Relaxed structures from a DFT study of the B20 CoSi(001) / 28.6 O atoms per nm² / B20 CoSi(001) junction

They can include metastable forms and reference structures, such as a clean host or a free molecule. Learned potentials proposed many of the starting structures, and made any amorphous part.

The stack (Co86O22Si86), relaxed in r2SCAN under constraints:
194
Lattice="8.7648 0 0 0 8.7648 0 0 0 41" pbc="T T F"
Si 0.047 0.868 6.547
Si 4.429 0.868 6.547
Co 0.915 3.106 6.5
Co 5.297 3.106 6.5
Si 0.047 5.25 6.547
Si 4.429 5.25 6.547
Co 0.915 7.488 6.5
Co 5.297 7.488 6.5
Co 2.191 0.915 7.415
Co 6.574 0.915 7.415
Si 3.059 3.059 7.368
Si 7.441 3.059 7.368
Co 2.191 5.297 7.415
Co 6.574 5.297 7.415
Si 3.059 7.441 7.368
Si 7.441 7.441 7.368
Co 0 0 8.691
Co 4.382 0 8.691
Si 0.868 2.238 8.738
Si 5.25 2.238 8.738
Co 0 4.382 8.691
Co 4.382 4.382 8.691
Si 0.868 6.621 8.738
Si 5.25 6.621 8.738
Si 2.238 0.047 9.559
Si 6.621 0.047 9.559
Co 3.106 2.191 9.606
Co 7.488 2.191 9.606
Si 2.238 4.429 9.559
Si 6.621 4.429 9.559
Co 3.106 6.574 9.606
Co 7.488 6.574 9.606
Si 0.04 0.848 10.935
Si 4.434 0.865 10.94
Co 0.912 3.1 10.89
Co 5.308 3.098 10.891
Si 0.043 5.258 10.932
Si 4.446 5.25 10.926
Co 0.928 7.476 10.905
Co 5.305 7.48 10.904
Si 7.451 3.052 11.746
Co 2.192 0.885 11.765
Co 6.581 0.922 11.772
Si 3.055 3.044 11.754
Co 2.199 5.32 11.75
Co 6.571 5.308 11.799
Si 3.094 7.414 11.766
Si 7.421 7.433 11.784
Co 4.414 4.35 13.032
Co 4.392 0 13.078
Si 0.872 2.214 13.113
Co 8.747 4.394 13.059
Co 0 8.712 13.068
Si 5.246 2.225 13.191
Si 0.847 6.559 13.21
Si 5.268 6.586 13.298
Si 2.275 4.466 13.794
Si 2.213 8.613 13.816
Si 6.546 0.067 13.897
Co 3.02 2.152 13.945
Si 6.545 4.272 13.862
Co 7.521 2.167 13.998
Co 7.422 6.613 14.046
Co 3.162 6.552 14.086
Co 0.993 1.018 15.217
Co 1.115 3.288 15.175
Co 4.912 1.373 15.272
Co 7.962 4.645 15.512
Co 5.473 5.355 15.47
Co 0.793 7.122 15.477
Co 5.386 7.799 15.592
Co 3.398 4.304 15.676
Co 3.069 8.641 15.839
Co 7.692 0.067 15.851
Si 8.117 2.259 16.149
Si 2.763 2.212 16.417
Si 1.35 5.112 16.437
Si 7.228 6.622 16.407
Si 3.699 6.489 16.515
Si 1.135 8.626 17.032
O 5.408 1.911 17.084
O 7.398 3.428 17.091
Si 5.675 3.617 17.064
Si 6.018 0.343 17.315
O 0.858 4.909 18.01
O 7.409 6.409 18.035
O 2.879 2.426 18.066
O 3.581 6.572 18.154
O 0.904 0.405 18.523
O 5.47 3.825 18.676
Si 8.538 5.677 18.938
O 5.881 8.743 18.911
Si 2.648 3.031 19.555
Si 3.665 6.007 19.654
O 0.59 6.787 19.743
O 2.864 4.613 19.756
Si 0.569 1.124 19.942
O 1.119 2.63 19.95
O 7.681 4.736 19.944
Si 6.086 4.508 19.996
O 5.198 5.851 20.147
O 7.757 1.146 20.196
Si 6.485 0.167 20.428
O 3.578 2.327 20.659
O 3.014 7.064 20.684
Si 1.459 7.378 20.958
O 1.282 0.215 21.069
O 6.908 7.577 21.245
O 5.785 3.6 21.325
O 5.506 0.945 21.423
Si 4.737 2.335 21.801
O 0.899 6.69 22.278
Si 6.6 6.799 22.691
Co 5.633 4.687 23.038
Si 0.642 6.86 23.887
Co 4.419 2.634 23.997
Si 3.602 0.481 24.098
Si 7.876 1.007 24.075
Co 7.859 5.102 24.073
Co 4.955 7.127 24.15
Co 0.131 2.976 24.214
Si 3.7 5.153 24.165
Co 7.389 7.648 24.603
Si 2.302 2.839 24.662
Co 6.61 3.057 24.745
Co 2.63 7.302 24.774
Co 1.292 0.641 24.858
Co 5.749 0.732 24.952
Co 1.507 4.997 24.972
Co 5.886 5.241 25.23
Co 3.59 1.623 26.227
Co 7.994 1.611 26.292
Si 4.512 3.747 26.265
Si 0.009 3.826 26.255
Co 7.995 6.021 26.338
Si 4.499 8.123 26.277
Co 3.656 5.926 26.381
Si 0.137 8.152 26.36
Si 1.417 1.638 27.006
Si 5.816 1.656 27.025
Si 1.46 6.034 27.017
Co 2.316 3.742 27.176
Co 6.671 3.78 27.217
Si 5.83 6.112 27.233
Co 2.332 8.159 27.192
Co 6.701 8.195 27.204
Co 0.133 0.361 28.479
Co 4.51 0.35 28.454
Si 3.642 2.47 28.483
Si 8.037 2.493 28.496
Co 0.136 4.723 28.454
Co 4.505 4.695 28.496
Si 3.643 6.868 28.527
Si 8.049 6.88 28.511
Si 2.274 0.307 29.31
Si 6.653 0.32 29.315
Si 2.269 4.679 29.3
Si 6.661 4.675 29.332
Co 1.395 2.537 29.371
Co 5.772 2.533 29.369
Co 1.405 6.921 29.376
Co 5.794 6.936 29.394
Co 3.597 1.629 30.654
Co 7.979 1.629 30.654
Si 0.082 3.867 30.701
Si 4.464 3.867 30.701
Co 3.597 6.011 30.654
Co 7.979 6.011 30.654
Si 0.082 8.25 30.701
Si 4.464 8.25 30.701
Si 1.453 1.676 31.522
Si 5.835 1.676 31.522
Si 1.453 6.058 31.522
Si 5.835 6.058 31.522
Co 2.32 3.82 31.569
Co 6.703 3.82 31.569
Co 2.32 8.202 31.569
Co 6.703 8.202 31.569
Co 0.129 0.352 32.845
Co 4.512 0.352 32.845
Co 0.129 4.735 32.845
Co 4.512 4.735 32.845
Si 3.644 2.496 32.892
Si 8.026 2.496 32.892
Si 3.644 6.879 32.892
Si 8.026 6.879 32.892
Si 2.273 0.305 33.713
Si 6.656 0.305 33.713
Si 2.273 4.688 33.713
Si 6.656 4.688 33.713
Co 1.406 2.544 33.76
Co 5.788 2.544 33.76
Co 1.406 6.926 33.76
Co 5.788 6.926 33.76

The stack (Co85O22Si85), relaxed in r2SCAN under constraints:
192
Lattice="8.7648 0 0 0 8.7648 0 0 0 41" pbc="T T F"
Si 0.047 0.868 6.547
Si 4.429 0.868 6.547
Co 0.915 3.106 6.5
Co 5.297 3.106 6.5
Si 0.047 5.25 6.547
Si 4.429 5.25 6.547
Co 0.915 7.488 6.5
Co 5.297 7.488 6.5
Co 2.191 0.915 7.415
Co 6.574 0.915 7.415
Si 3.059 3.059 7.368
Si 7.441 3.059 7.368
Co 2.191 5.297 7.415
Co 6.574 5.297 7.415
Si 3.059 7.441 7.368
Si 7.441 7.441 7.368
Co 0 0 8.691
Co 4.382 0 8.691
Si 0.868 2.238 8.738
Si 5.25 2.238 8.738
Co 0 4.382 8.691
Co 4.382 4.382 8.691
Si 0.868 6.621 8.738
Si 5.25 6.621 8.738
Si 2.238 0.047 9.559
Si 6.621 0.047 9.559
Co 3.106 2.191 9.606
Co 7.488 2.191 9.606
Si 2.238 4.429 9.559
Si 6.621 4.429 9.559
Co 3.106 6.574 9.606
Co 7.488 6.574 9.606
Si 0.047 0.854 10.933
Si 4.438 0.874 10.937
Co 0.926 3.095 10.898
Co 5.312 3.098 10.894
Si 4.441 5.246 10.93
Si 0.047 5.252 10.932
Co 0.93 7.475 10.897
Co 5.302 7.48 10.898
Co 2.196 0.903 11.762
Co 6.58 0.935 11.759
Si 3.067 3.033 11.769
Si 7.462 3.045 11.757
Co 2.198 5.319 11.759
Co 6.574 5.3 11.788
Si 3.093 7.425 11.757
Si 7.428 7.436 11.772
Co 4.401 4.345 13.042
Co 4.382 0.033 13.07
Co 8.757 4.385 13.063
Co 8.756 8.725 13.055
Si 0.902 2.177 13.173
Si 0.839 6.563 13.212
Si 5.266 6.607 13.24
Si 5.252 2.22 13.256
Si 6.533 4.275 13.839
Si 2.252 4.43 13.794
Si 2.205 8.643 13.797
Si 6.542 0.112 13.856
Co 3.058 2.168 14.036
Co 7.577 2.205 13.996
Co 3.17 6.559 14.032
Co 7.418 6.597 14.001
Co 1.006 3.264 15.198
Co 1.015 0.96 15.298
Co 5.376 5.38 15.41
Co 0.849 7.262 15.354
Co 5.351 7.752 15.428
Co 7.867 4.623 15.512
Co 3.205 0.064 15.689
Co 7.644 0.097 15.689
Co 3.288 4.362 15.69
Si 7.25 6.697 16.321
Si 1.246 5.182 16.379
Si 3.459 6.606 16.394
Si 2.637 2.298 16.532
Si 8.237 2.109 16.584
O 5.19 1.972 16.887
O 7.252 3.443 16.935
Si 5.54 3.602 16.949
Si 5.867 0.475 17.092
O 0.765 5.021 17.95
O 7.404 6.598 17.952
O 3.414 6.836 18.02
O 8.678 1.674 18.083
O 2.694 2.519 18.176
O 5.357 3.874 18.565
O 5.96 0.235 18.743
Si 8.463 5.804 18.882
Si 3.581 6.255 19.513
Si 0.265 1.662 19.64
Si 2.487 3.284 19.605
O 2.822 4.85 19.627
Si 5.952 4.664 19.828
O 7.546 4.845 19.803
O 0.511 6.811 19.793
O 1.349 0.508 19.948
O 5.134 6.055 19.9
O 0.94 3.064 20.053
Si 6.382 0.411 20.319
O 7.677 1.381 20.45
O 2.961 7.309 20.565
Si 1.43 7.823 20.618
O 3.338 2.639 20.795
O 6.751 7.788 21.103
O 5.284 1.162 21.215
O 5.647 3.842 21.212
Si 4.647 2.572 21.734
O 0.876 7.863 22.114
Si 6.545 7.059 22.57
Co 5.62 4.959 22.913
Si 0.598 7.377 23.646
Co 4.459 2.996 23.914
Co 7.919 5.538 23.867
Si 3.657 0.866 23.978
Si 7.953 1.351 23.977
Co 0.156 3.382 24.045
Si 3.723 5.55 24.005
Co 4.874 7.554 24.01
Co 7.312 7.989 24.472
Si 2.34 3.311 24.555
Co 6.642 3.478 24.616
Co 1.401 1.143 24.748
Co 1.522 5.461 24.737
Co 2.554 7.734 24.675
Co 5.817 1.155 24.834
Co 5.955 5.711 25.045
Co 3.658 2.052 26.114
Co 8.061 2.065 26.149
Si 4.591 4.191 26.105
Si 0.078 4.273 26.076
Si 4.564 8.548 26.137
Si 0.189 8.6 26.146
Co 3.721 6.364 26.209
Co 8.058 6.461 26.169
Si 1.523 6.476 26.83
Si 1.485 2.092 26.876
Si 5.887 2.102 26.887
Co 2.378 4.2 26.998
Co 2.39 8.601 27.044
Co 6.749 4.229 27.058
Si 5.898 6.543 27.071
Co 6.773 8.63 27.051
Co 0.2 0.8 28.315
Co 4.579 0.788 28.304
Si 3.709 2.919 28.324
Si 8.106 2.94 28.343
Co 4.572 5.138 28.335
Co 0.208 5.171 28.285
Si 8.125 7.323 28.345
Si 3.708 7.307 28.366
Si 2.338 5.127 29.138
Si 2.341 0.751 29.154
Si 6.725 0.762 29.158
Co 1.468 2.985 29.209
Co 5.844 2.979 29.211
Si 6.732 5.123 29.172
Co 1.472 7.364 29.216
Co 5.862 7.377 29.232
Co 3.669 2.075 30.494
Co 8.052 2.075 30.494
Si 0.155 4.313 30.541
Si 4.537 4.313 30.541
Co 3.669 6.457 30.494
Co 8.052 6.457 30.494
Si 0.155 8.695 30.541
Si 4.537 8.695 30.541
Si 1.525 2.122 31.362
Si 5.908 2.122 31.362
Co 2.393 4.266 31.409
Co 6.775 4.266 31.409
Si 1.525 6.504 31.362
Si 5.908 6.504 31.362
Co 2.393 8.648 31.409
Co 6.775 8.648 31.409
Co 0.202 0.798 32.685
Co 4.584 0.798 32.685
Si 3.717 2.942 32.733
Si 8.099 2.942 32.733
Co 0.202 5.181 32.685
Co 4.584 5.181 32.685
Si 3.717 7.325 32.733
Si 8.099 7.325 32.733
Si 2.346 0.751 33.553
Si 6.728 0.751 33.553
Co 1.478 2.989 33.6
Co 5.861 2.989 33.6
Si 2.346 5.133 33.553
Si 6.728 5.133 33.553
Co 1.478 7.372 33.6
Co 5.861 7.372 33.6

The stack (Co86O22Si86), relaxed in r2SCAN under constraints:
194
Lattice="8.7648 0 0 0 8.7648 0 0 0 41" pbc="T T F"
Si 0.047 0.868 6.547
Si 4.429 0.868 6.547
Co 0.915 3.106 6.5
Co 5.297 3.106 6.5
Si 0.047 5.25 6.547
Si 4.429 5.25 6.547
Co 0.915 7.488 6.5
Co 5.297 7.488 6.5
Co 2.191 0.915 7.415
Co 6.574 0.915 7.415
Si 3.059 3.059 7.368
Si 7.441 3.059 7.368
Co 2.191 5.297 7.415
Co 6.574 5.297 7.415
Si 3.059 7.441 7.368
Si 7.441 7.441 7.368
Co 0 0 8.691
Co 4.382 0 8.691
Si 0.868 2.238 8.738
Si 5.25 2.238 8.738
Co 0 4.382 8.691
Co 4.382 4.382 8.691
Si 0.868 6.621 8.738
Si 5.25 6.621 8.738
Si 2.238 0.047 9.559
Si 6.621 0.047 9.559
Co 3.106 2.191 9.606
Co 7.488 2.191 9.606
Si 2.238 4.429 9.559
Si 6.621 4.429 9.559
Co 3.106 6.574 9.606
Co 7.488 6.574 9.606
Si 0.042 0.853 10.938
Si 4.432 0.871 10.947
Co 0.921 3.096 10.892
Co 5.308 3.097 10.886
Si 4.439 5.245 10.921
Si 0.047 5.253 10.933
Co 0.927 7.48 10.901
Co 5.301 7.486 10.9
Si 7.45 3.053 11.739
Co 2.194 0.883 11.775
Co 6.567 0.935 11.776
Si 3.058 3.034 11.762
Co 2.198 5.315 11.762
Co 6.569 5.304 11.777
Si 3.089 7.42 11.766
Si 7.425 7.44 11.773
Co 4.41 4.338 13.023
Co 4.386 0.001 13.092
Si 0.886 2.207 13.139
Co 8.756 4.37 13.052
Co 8.764 8.727 13.073
Si 0.847 6.559 13.201
Si 5.262 6.599 13.246
Si 5.247 2.22 13.282
Si 6.545 4.282 13.832
Si 2.29 4.482 13.837
Si 2.203 8.621 13.837
Si 6.552 0.072 13.868
Co 3.06 2.112 13.961
Co 7.506 2.182 13.984
Co 3.15 6.567 14.004
Co 7.419 6.613 13.992
Co 1.182 3.272 15.197
Co 1.001 0.995 15.29
Co 5.539 5.454 15.404
Co 0.653 7.171 15.449
Co 7.95 4.639 15.486
Co 5.358 7.776 15.493
Co 5.033 1.579 15.647
Co 3.715 3.913 15.559
Co 7.594 0.139 15.819
Co 3.139 8.608 15.866
Si 8.117 2.296 16.118
Si 1.24 5.17 16.446
Si 7.245 6.664 16.393
Si 2.847 2.06 16.48
O 2.902 5.225 16.762
Si 3.879 6.6 16.752
Si 5.625 3.52 16.893
O 7.34 3.416 17.064
Si 1.212 8.539 17.051
Si 5.867 0.294 17.24
O 0.695 4.875 17.973
O 7.336 6.459 18.038
O 2.84 2.356 18.106
O 3.857 6.794 18.381
O 0.816 0.329 18.507
O 5.402 3.649 18.553
O 5.835 0.036 18.851
Si 8.43 5.656 18.927
Si 2.563 3.017 19.553
O 2.754 4.615 19.608
Si 3.649 5.949 19.737
O 0.551 6.708 19.748
Si 0.521 1.048 19.937
O 1.044 2.568 19.939
Si 6.027 4.282 19.917
O 7.592 4.648 19.868
O 7.715 1.045 20.257
O 5.125 5.579 20.257
Si 6.408 0.098 20.394
O 3.49 2.398 20.706
O 2.957 6.912 20.826
O 1.289 0.143 21.033
Si 1.399 7.296 20.98
O 6.79 7.47 21.171
O 5.845 3.37 21.267
O 5.348 0.808 21.355
Si 4.69 2.24 21.789
O 0.738 6.655 22.273
Si 6.514 6.693 22.632
Co 5.582 4.552 22.977
Si 0.548 6.781 23.893
Co 4.36 2.536 23.975
Co 7.788 4.992 24.027
Si 3.539 0.382 24.06
Si 7.82 0.879 24.054
Si 3.64 5.037 24.121
Co 4.868 7.024 24.09
Co 0.067 2.863 24.174
Si 2.237 2.743 24.631
Co 7.277 7.521 24.569
Co 6.55 2.952 24.708
Co 2.558 7.2 24.737
Co 1.241 0.547 24.83
Co 5.684 0.63 24.918
Co 1.441 4.899 24.927
Co 5.816 5.144 25.174
Co 3.527 1.525 26.192
Si 4.448 3.653 26.229
Si 8.708 3.729 26.21
Si 4.431 8.021 26.234
Co 7.928 1.516 26.258
Co 3.588 5.828 26.338
Co 7.928 5.924 26.293
Si 0.06 8.061 26.315
Si 1.352 1.542 26.972
Si 5.75 1.56 26.988
Si 1.392 5.938 26.973
Co 2.249 3.646 27.135
Co 2.261 8.062 27.15
Co 6.606 3.685 27.174
Si 5.762 6.011 27.185
Co 6.632 8.096 27.164
Co 0.064 0.263 28.439
Co 4.442 0.252 28.413
Si 3.575 2.373 28.443
Co 0.068 4.627 28.411
Si 7.969 2.397 28.457
Co 4.438 4.599 28.455
Si 3.575 6.771 28.485
Si 7.98 6.782 28.469
Si 2.206 0.209 29.268
Si 6.584 0.221 29.275
Co 1.328 2.44 29.33
Co 5.705 2.436 29.328
Si 2.201 4.583 29.259
Si 6.593 4.578 29.289
Co 1.336 6.824 29.334
Co 5.725 6.837 29.351
Co 3.529 1.532 30.613
Co 7.911 1.532 30.613
Co 3.529 5.914 30.613
Co 7.911 5.914 30.613
Si 0.014 3.77 30.66
Si 4.396 3.77 30.66
Si 0.014 8.152 30.66
Si 4.396 8.152 30.66
Si 1.385 1.579 31.48
Si 5.767 1.579 31.48
Co 2.252 3.723 31.527
Co 6.635 3.723 31.527
Si 1.385 5.961 31.48
Si 5.767 5.961 31.48
Co 2.252 8.105 31.527
Co 6.635 8.105 31.527
Co 0.061 0.255 32.804
Co 4.443 0.255 32.804
Co 0.061 4.637 32.804
Co 4.443 4.637 32.804
Si 3.576 2.399 32.851
Si 7.958 2.399 32.851
Si 3.576 6.782 32.851
Si 7.958 6.782 32.851
Si 2.205 0.208 33.671
Si 6.587 0.208 33.671
Co 1.338 2.446 33.719
Co 5.72 2.446 33.719
Si 2.205 4.59 33.671
Si 6.587 4.59 33.671
Co 1.338 6.829 33.719
Co 5.72 6.829 33.719

The stack (Co85O22Si85), relaxed in r2SCAN under constraints:
192
Lattice="8.7648 0 0 0 8.7648 0 0 0 41" pbc="T T F"
Si 0.047 0.868 6.547
Si 4.429 0.868 6.547
Co 0.915 3.106 6.5
Co 5.297 3.106 6.5
Si 0.047 5.25 6.547
Si 4.429 5.25 6.547
Co 0.915 7.488 6.5
Co 5.297 7.488 6.5
Co 2.191 0.915 7.415
Co 6.574 0.915 7.415
Si 3.059 3.059 7.368
Si 7.441 3.059 7.368
Co 2.191 5.297 7.415
Co 6.574 5.297 7.415
Si 3.059 7.441 7.368
Si 7.441 7.441 7.368
Co 0 0 8.691
Co 4.382 0 8.691
Si 0.868 2.238 8.738
Si 5.25 2.238 8.738
Co 0 4.382 8.691
Co 4.382 4.382 8.691
Si 0.868 6.621 8.738
Si 5.25 6.621 8.738
Si 2.238 0.047 9.559
Si 6.621 0.047 9.559
Co 3.106 2.191 9.606
Co 7.488 2.191 9.606
Si 2.238 4.429 9.559
Si 6.621 4.429 9.559
Co 3.106 6.574 9.606
Co 7.488 6.574 9.606
Si 0.038 0.848 10.939
Si 4.432 0.865 10.946
Co 0.912 3.096 10.889
Co 5.309 3.097 10.891
Si 0.042 5.257 10.927
Si 4.447 5.25 10.924
Co 0.926 7.479 10.904
Co 5.303 7.484 10.906
Si 3.057 3.044 11.749
Si 7.452 3.05 11.743
Co 2.198 5.321 11.74
Co 2.191 0.882 11.77
Co 6.579 0.924 11.78
Co 6.573 5.307 11.792
Si 3.09 7.416 11.77
Si 7.42 7.438 11.786
Co 4.421 4.352 13.031
Co 8.745 4.395 13.05
Co 4.388 0 13.088
Si 0.866 2.201 13.121
Co -0.001 8.714 13.079
Si 5.244 2.222 13.206
Si 0.848 6.56 13.197
Si 5.27 6.595 13.285
Si 2.27 4.462 13.773
Si 2.21 8.61 13.835
Si 6.554 0.075 13.913
Co 3.009 2.155 13.927
Si 6.561 4.269 13.853
Co 7.527 2.168 14.005
Co 7.424 6.614 14.039
Co 3.16 6.542 14.069
Co 1.103 3.298 15.158
Co 1.034 1.002 15.292
Co 4.84 1.376 15.297
Co 5.496 5.386 15.42
Co 7.97 4.675 15.525
Co 0.774 7.136 15.453
Co 3.401 4.308 15.646
Co 5.408 7.799 15.589
Co 7.716 0.083 15.869
Co 3.094 8.534 15.861
Si 8.136 2.263 16.157
Si 2.749 2.206 16.367
Si 1.369 5.142 16.41
Si 7.261 6.648 16.429
Si 3.786 6.434 16.583
Si 5.663 3.644 16.933
O 5.4 1.938 17.076
O 7.389 3.44 17.07
Si 1.21 8.551 17.075
Si 6.004 0.367 17.269
O 2.784 2.386 18.012
O 0.913 5.002 18.008
O 7.482 6.507 18.078
O 3.731 6.399 18.236
O 5.371 4.012 18.486
O 1.055 0.104 18.662
O 5.781 8.741 18.855
Si 8.541 5.651 18.956
Si 2.594 2.884 19.531
Si 3.68 5.79 19.722
O 2.763 4.462 19.817
O 7.667 4.6 19.802
Si 6.097 4.295 19.897
Si 0.595 0.886 20.017
O 1.103 2.403 19.99
O 0.511 6.58 20.043
O 7.776 0.865 20.187
Si 6.431 8.753 20.342
O 5.12 5.493 20.417
O 3.61 2.096 20.489
O 3.04 6.933 20.689
O 6.003 3.066 20.903
Si 1.518 7.184 21.111
O 6.756 7.35 21.103
O 1.241 0.029 21.281
O 5.437 0.674 21.437
Si 4.796 2.215 21.602
O 1.222 6.527 22.565
Si 6.388 7.006 22.691
Si 4.926 4.863 23.411
Co 5.564 0.519 23.531
Co 1.097 0.621 23.536
Co 4.286 2.786 23.648
Si 0.438 5.396 23.552
Si 7.762 1.061 23.735
Co 4.398 7.067 23.708
Co 8.734 3.247 23.81
Si 3.351 0.451 24.099
Co 7.003 5.21 24.177
Co 2.862 4.826 24.336
Co 2.151 7.221 24.266
Co 7.621 7.673 24.335
Co 2.229 2.457 24.426
Co 6.543 2.725 24.384
Si 5.586 8.217 25.551
Si 0.89 8.34 25.612
Co 4.626 1.601 25.701
Co 0.172 1.688 25.693
Si 1.082 3.918 25.669
Si 5.396 3.912 25.745
Co 4.697 6.021 25.689
Co 0.224 6.097 25.686
Si 2.466 6.077 26.322
Si 6.815 1.72 26.45
Si 6.85 6.134 26.391
Co 3.36 8.187 26.441
Si 2.454 1.665 26.487
Co 7.7 3.881 26.547
Co 3.301 3.816 26.612
Co 7.678 8.255 26.712
Co 1.134 0.406 27.818
Co 5.49 0.382 27.812
Co 1.13 4.805 27.811
Co 5.511 4.79 27.847
Si 4.651 6.921 27.841
Si 4.636 2.527 27.881
Si 0.248 2.554 27.867
Si 0.288 6.94 27.886
Si 3.277 0.331 28.655
Si 7.623 0.376 28.739
Co 2.383 2.584 28.74
Co 6.773 2.605 28.731
Si 3.258 4.743 28.688
Si 7.649 4.753 28.672
Co 2.413 6.975 28.72
Co 6.76 6.977 28.756
Co 0.208 1.684 30.017
Co 4.59 1.684 30.017
Co 0.208 6.066 30.017
Co 4.59 6.066 30.017
Si 1.075 3.922 30.064
Si 5.458 3.922 30.064
Si 1.075 8.304 30.064
Si 5.458 8.304 30.064
Si 2.446 1.731 30.885
Si 6.828 1.731 30.885
Co 3.314 3.875 30.932
Co 7.696 3.875 30.932
Si 2.446 6.113 30.885
Si 6.828 6.113 30.885
Co 3.314 8.257 30.932
Co 7.696 8.257 30.932
Co 1.122 0.407 32.208
Co 5.505 0.407 32.208
Co 1.122 4.79 32.208
Co 5.505 4.79 32.208
Si 0.255 2.551 32.255
Si 4.637 2.551 32.255
Si 0.255 6.934 32.255
Si 4.637 6.934 32.255
Si 3.267 0.36 33.076
Si 7.649 0.36 33.076
Co 2.399 2.598 33.123
Co 6.781 2.598 33.123
Si 3.267 4.742 33.076
Si 7.649 4.742 33.076
Co 2.399 6.981 33.123
Co 6.781 6.981 33.123

The stack (Co86O22Si86), relaxed in r2SCAN under constraints:
194
Lattice="8.7648 0 0 0 8.7648 0 0 0 41" pbc="T T F"
Si 0.047 0.868 6.547
Si 4.429 0.868 6.547
Co 0.915 3.106 6.5
Co 5.297 3.106 6.5
Si 0.047 5.25 6.547
Si 4.429 5.25 6.547
Co 0.915 7.488 6.5
Co 5.297 7.488 6.5
Co 2.191 0.915 7.415
Co 6.574 0.915 7.415
Si 3.059 3.059 7.368
Si 7.441 3.059 7.368
Co 2.191 5.297 7.415
Co 6.574 5.297 7.415
Si 3.059 7.441 7.368
Si 7.441 7.441 7.368
Co 0 0 8.691
Co 4.382 0 8.691
Si 0.868 2.238 8.738
Si 5.25 2.238 8.738
Co 0 4.382 8.691
Co 4.382 4.382 8.691
Si 0.868 6.621 8.738
Si 5.25 6.621 8.738
Si 2.238 0.047 9.559
Si 6.621 0.047 9.559
Co 3.106 2.191 9.606
Co 7.488 2.191 9.606
Si 2.238 4.429 9.559
Si 6.621 4.429 9.559
Co 3.106 6.574 9.606
Co 7.488 6.574 9.606
Si 0.05 0.855 10.934
Si 4.43 0.868 10.929
Co 0.923 3.096 10.897
Co 5.309 3.102 10.892
Si 0.046 5.248 10.936
Si 4.439 5.25 10.929
Co 0.928 7.472 10.901
Co 5.3 7.476 10.896
Co 6.583 0.928 11.738
Co 2.188 0.905 11.772
Si 3.054 3.035 11.777
Si 7.465 3.044 11.761
Co 2.19 5.313 11.767
Co 6.577 5.304 11.788
Si 3.082 7.415 11.767
Si 7.433 7.429 11.763
Co 4.402 4.363 13.034
Co 4.386 0.025 13.051
Co 8.762 4.375 13.077
Co 8.75 8.721 13.061
Si 0.89 2.174 13.202
Si 5.268 2.257 13.16
Si 0.831 6.551 13.228
Si 5.252 6.599 13.261
Si 6.543 0.06 13.814
Si 2.257 4.423 13.813
Si 2.187 8.633 13.808
Si 6.543 4.297 13.854
Co 3.065 2.164 14.032
Co 7.551 2.219 13.999
Co 7.394 6.609 14.013
Co 3.151 6.556 14.067
Co 5.131 1.284 15.139
Co 1.03 3.265 15.239
Co 0.996 0.958 15.318
Co 5.404 5.381 15.433
Co 0.814 7.258 15.36
Co 7.917 4.643 15.528
Co 5.382 7.75 15.569
Co 3.191 0.076 15.707
Co 7.614 0.117 15.709
Co 3.318 4.327 15.709
Si 1.28 5.194 16.411
Si 3.544 6.581 16.412
Si 7.302 6.694 16.365
Si 2.634 2.273 16.579
Si 8.31 2.086 16.659
Si 5.63 3.637 16.946
O 5.326 1.946 16.979
O 7.337 3.445 16.962
Si 6.022 0.403 17.262
O 0.841 5.055 18.005
O 7.501 6.625 17.999
O 3.357 6.822 18.025
O 8.691 1.641 18.175
O 2.744 2.492 18.238
O 5.385 3.907 18.539
O 6.049 0.209 18.891
Si 8.516 5.796 18.948
Si 3.612 6.272 19.515
Si 0.267 1.69 19.737
Si 2.527 3.274 19.668
O 2.929 4.828 19.688
Si 5.944 4.714 19.804
O 7.547 4.827 19.816
O 5.195 6.146 19.828
O 0.527 6.752 19.953
O 1.274 0.491 20.118
O 0.962 3.099 20.069
Si 6.436 0.454 20.467
O 7.66 1.517 20.557
O 3.007 7.335 20.559
Si 1.468 7.79 20.733
O 3.266 2.609 20.933
O 5.473 3.919 21.144
O 5.263 1.18 21.269
O 6.88 7.882 21.288
Si 4.625 2.587 21.809
O 1.084 7.76 22.283
Si 6.705 7.05 22.706
Co 5.706 5.065 22.855
Si 7.225 3.596 23.308
Si 0.902 7.203 23.808
Co 4.836 2.786 24.038
Co 8.329 5.364 23.99
Si 3.977 0.6 24.194
Si 3.944 5.298 24.206
Co 5.109 7.287 24.24
Si 8.284 0.957 24.33
Co 0.406 3.011 24.318
Si 2.672 2.997 24.686
Co 7.571 7.624 24.697
Co 2.802 7.426 24.93
Co 1.756 0.84 25.017
Co 1.787 5.121 24.963
Co 6.071 0.739 25.097
Co 6.228 5.225 25.142
Co 6.902 2.883 25.28
Co 3.997 1.754 26.311
Si 0.386 3.916 26.36
Si 4.92 3.858 26.379
Co 4.039 6.017 26.435
Co 8.38 6.098 26.384
Si 0.521 8.223 26.384
Si 4.864 8.191 26.405
Co 8.448 1.645 26.511
Si 1.856 1.744 27.149
Si 1.84 6.11 27.067
Si 6.227 1.709 27.209
Co 2.704 3.862 27.247
Si 6.224 6.154 27.204
Co 2.715 8.238 27.299
Co 7.105 8.25 27.31
Co 7.097 3.901 27.409
Co 0.54 0.422 28.58
Co 4.894 0.433 28.561
Si 4.043 2.578 28.574
Si 8.449 2.583 28.639
Co 0.547 4.83 28.555
Co 4.901 4.805 28.585
Si 4.037 6.949 28.615
Si 8.446 6.952 28.594
Si 2.672 0.391 29.417
Si 7.056 0.391 29.421
Si 2.671 4.774 29.396
Co 1.814 2.628 29.473
Co 6.166 2.62 29.479
Si 7.043 4.789 29.458
Co 1.799 7.01 29.476
Co 6.176 7.015 29.478
Co 3.997 1.718 30.756
Co 8.38 1.718 30.756
Si 0.483 3.956 30.803
Si 4.865 3.956 30.803
Co 3.997 6.1 30.756
Co 8.38 6.1 30.756
Si 0.483 8.338 30.803
Si 4.865 8.338 30.803
Si 1.853 1.765 31.624
Si 6.236 1.765 31.624
Si 1.853 6.147 31.624
Si 6.236 6.147 31.624
Co 2.721 3.909 31.671
Co 7.103 3.909 31.671
Co 2.721 8.291 31.671
Co 7.103 8.291 31.671
Co 0.53 0.441 32.947
Co 4.912 0.441 32.947
Co 0.53 4.823 32.947
Co 4.912 4.823 32.947
Si 4.045 2.585 32.994
Si 8.427 2.585 32.994
Si 4.045 6.967 32.994
Si 8.427 6.967 32.994
Si 2.674 0.394 33.815
Si 7.056 0.394 33.815
Si 2.674 4.776 33.815
Si 7.056 4.776 33.815
Co 1.806 2.632 33.862
Co 6.189 2.632 33.862
Co 1.806 7.015 33.862
Co 6.189 7.015 33.862
